Relaxed structures: P63/mmc MoSe2(0001) on I41/amd LuPO4(100)

4 cells of MoSe2(0001) on 1 of LuPO4(100), with [1-100] along [001]; the film is strained by +3.1% and +1.3% in the plane and −0.9% along its normal. The learned potential PET-MAD placed the film on the substrate, for up to three pairs of terminations. DFT then relaxed up to 6 Å on each side of the interface, with the rest of the substrate held and the rest of the film rigid, and the same atoms of each slab alone.

The interface (12 Lu, 16 Mo, 48 O, 12 P and 32 Se atoms), relaxed in r2SCAN+rVV10:
120
Lattice="5.9127 0 0 0 6.7079 0 0 0 57.6" pbc="T T F"
O 5.445 0.002 6.559
O 4.899 3.353 6.56
P 4.429 0 7.671
O 3.42 1.177 7.666
O 1.014 2.176 7.663
P 0.005 3.354 7.67
O 1.014 4.531 7.661
O 3.42 5.53 7.662
Lu 1.398 0.001 7.812
Lu 3.037 3.356 7.814
O 5.034 3.354 8.963
O 5.315 6.707 8.962
O 2.457 3.355 9.948
O 1.975 6.706 9.949
P 2.94 0 11.146
Lu 5.889 0.003 11.127
O 3.899 1.197 11.145
O 0.534 2.158 11.145
P 1.494 3.355 11.147
Lu 4.46 3.357 11.126
O 0.534 4.551 11.147
O 3.899 5.511 11.146
O 1.994 0 12.352
O 2.441 3.354 12.352
O 5.397 0 13.315
O 4.95 3.354 13.315
Lu 1.478 0 14.511
P 4.434 0 14.511
O 3.472 1.196 14.511
O 0.963 2.158 14.511
P 0 3.354 14.511
Lu 2.956 3.354 14.511
O 0.963 4.55 14.511
O 3.472 5.512 14.511
O 5.397 0 15.707
O 4.95 3.354 15.707
O 1.994 0 16.669
O 2.441 3.354 16.669
Lu 0 0 17.865
P 2.956 0 17.865
O 3.919 1.196 17.865
O 0.516 2.158 17.865
P 1.478 3.354 17.865
Lu 4.434 3.354 17.865
O 0.516 4.55 17.865
O 3.919 5.512 17.865
O 1.994 0 19.06
O 2.441 3.354 19.06
O 5.397 0 20.023
O 4.95 3.354 20.023
Lu 1.49 -0.001 21.222
P 4.438 0 21.222
O 3.475 1.198 21.223
O 0.954 2.155 21.229
Lu 2.937 3.353 21.227
P 5.901 3.353 21.228
O 0.954 4.552 21.23
O 3.475 5.509 21.223
O 4.923 3.353 22.423
O 5.414 6.707 22.418
O 2.366 3.353 23.377
O 2.048 6.706 23.367
Lu 0.06 6.706 24.532
P 1.458 3.352 24.648
Lu 4.351 3.352 24.554
P 2.956 6.706 24.637
O 3.966 1.178 24.651
O 0.447 2.172 24.665
O 0.447 4.532 24.665
O 3.966 5.526 24.651
O 2.472 3.352 25.767
O 1.941 6.706 25.754
Se 4.445 0 28.21
Se 1.451 1.683 28.245
Se 4.457 3.354 28.213
Se 1.451 5.024 28.245
Mo 3.433 1.677 29.835
Mo 3.433 5.03 29.835
Mo 0.483 0 29.873
Mo 0.484 3.354 29.881
Se 4.415 0 31.476
Se 1.484 1.674 31.501
Se 4.413 3.354 31.478
Se 1.484 5.033 31.501
Se 0.457 -0.001 34.706
Se 3.413 1.676 34.706
Se 0.457 3.353 34.706
Se 3.413 5.03 34.706
Mo 1.447 1.676 36.343
Mo 4.403 3.353 36.343
Mo 1.447 5.03 36.343
Mo 4.403 6.707 36.343
Se 0.455 -0.001 37.98
Se 3.412 1.676 37.98
Se 0.455 3.353 37.98
Se 3.412 5.03 37.98
Se 4.404 0 41.208
Se 1.448 1.677 41.208
Se 4.404 3.354 41.208
Se 1.448 5.031 41.208
Mo 0.457 0 42.844
Mo 3.413 1.677 42.844
Mo 0.457 3.353 42.844
Mo 3.413 5.03 42.844
Se 1.448 1.675 44.481
Se 4.405 3.352 44.481
Se 1.448 5.029 44.481
Se 4.405 6.706 44.481
Se 0.449 0 47.725
Se 3.405 1.677 47.725
Se 0.449 3.354 47.725
Se 3.405 5.031 47.725
Mo 4.396 0.001 49.351
Mo 1.44 1.678 49.351
Mo 4.396 3.355 49.351
Mo 1.44 5.032 49.351
Se 0.449 0.002 50.983
Se 3.406 1.679 50.983
Se 0.449 3.356 50.983
Se 3.406 5.033 50.983

The slab of I41/amd LuPO4(100) alone (12 Lu, 48 O and 12 P atoms), relaxed in r2SCAN+rVV10:
72
Lattice="5.9127 0 0 0 6.7079 0 0 0 33.6" pbc="T T F"
O 5.445 0.002 7.172
O 4.899 3.353 7.172
P 4.429 0 8.284
O 3.42 1.177 8.278
O 1.014 2.176 8.275
P 0.005 3.354 8.282
O 1.014 4.531 8.273
O 3.42 5.53 8.274
Lu 1.398 0.001 8.425
Lu 3.037 3.356 8.426
O 5.034 3.354 9.575
O 5.315 6.707 9.574
O 2.457 3.355 10.561
O 1.975 6.706 10.561
Lu 5.889 0.003 11.739
Lu 4.46 3.357 11.738
P 2.94 0 11.758
O 3.899 1.197 11.757
O 0.534 2.158 11.757
P 1.494 3.355 11.759
O 0.534 4.551 11.76
O 3.899 5.511 11.758
O 1.994 0 12.965
O 2.441 3.354 12.965
O 5.397 0 13.927
O 4.95 3.354 13.927
Lu 1.478 0 15.123
P 4.434 0 15.123
O 3.472 1.196 15.123
O 0.963 2.158 15.123
P 0 3.354 15.123
Lu 2.956 3.354 15.123
O 0.963 4.55 15.123
O 3.472 5.512 15.123
O 5.397 0 16.319
O 4.95 3.354 16.319
O 1.994 0 17.281
O 2.441 3.354 17.281
Lu 0 0 18.477
P 2.956 0 18.477
O 3.919 1.196 18.477
O 0.516 2.158 18.477
P 1.478 3.354 18.477
Lu 4.434 3.354 18.477
O 0.516 4.55 18.477
O 3.919 5.512 18.477
O 1.994 0 19.673
O 2.441 3.354 19.673
O 5.397 0 20.635
O 4.95 3.354 20.635
Lu 1.497 0 21.841
P 4.441 0 21.835
O 3.478 1.198 21.837
O 0.957 2.155 21.836
Lu 2.938 3.354 21.841
P 5.906 3.354 21.835
O 0.957 4.552 21.837
O 3.478 5.509 21.836
O 5.42 -0.001 23.029
O 4.928 3.353 23.029
O 2.369 3.353 23.988
O 2.065 6.707 23.988
Lu 4.353 3.353 25.138
Lu 0.082 6.707 25.138
O 3.979 1.176 25.284
O 0.456 2.175 25.284
P 1.473 3.353 25.275
O 0.456 4.53 25.284
O 3.979 5.529 25.284
P 2.962 6.707 25.275
O 2.496 3.353 26.383
O 1.939 6.706 26.383

The strained slab of P63/mmc MoSe2(0001) alone (16 Mo and 32 Se atoms), relaxed in r2SCAN+rVV10:
48
Lattice="5.9127 0 0 0 6.7079 0 0 0 35.84" pbc="T T F"
Se 1.433 1.675 6.539
Se 4.389 3.352 6.539
Se 1.433 5.029 6.539
Se 4.389 6.706 6.539
Mo 3.398 1.675 8.17
Mo 0.442 3.352 8.17
Mo 3.398 5.029 8.169
Mo 0.442 6.706 8.17
Se 1.433 1.675 9.802
Se 4.389 3.352 9.802
Se 1.433 5.029 9.802
Se 4.389 6.706 9.802
Se 3.381 1.671 13.029
Se 0.425 3.348 13.029
Se 3.381 5.025 13.029
Se 0.425 6.702 13.029
Mo 1.416 1.671 14.666
Mo 4.372 3.348 14.666
Mo 1.416 5.025 14.666
Mo 4.372 6.702 14.666
Se 3.38 1.671 16.303
Se 0.424 3.348 16.303
Se 3.38 5.025 16.303
Se 0.424 6.702 16.303
Se 1.417 1.671 19.531
Se 4.373 3.348 19.531
Se 1.417 5.025 19.531
Se 4.373 6.702 19.531
Mo 3.382 1.671 21.167
Mo 0.426 3.348 21.167
Mo 3.382 5.025 21.167
Mo 0.426 6.702 21.167
Se 1.417 1.67 22.804
Se 4.373 3.347 22.804
Se 1.417 5.024 22.804
Se 4.373 6.701 22.804
Se 3.374 1.672 26.049
Se 0.417 3.349 26.049
Se 3.374 5.026 26.049
Se 0.417 6.702 26.049
Mo 1.409 1.673 27.675
Mo 4.365 3.35 27.675
Mo 1.409 5.027 27.675
Mo 4.365 6.704 27.675
Se 3.374 1.673 29.306
Se 0.418 3.35 29.306
Se 3.374 5.027 29.306
Se 0.418 6.704 29.306
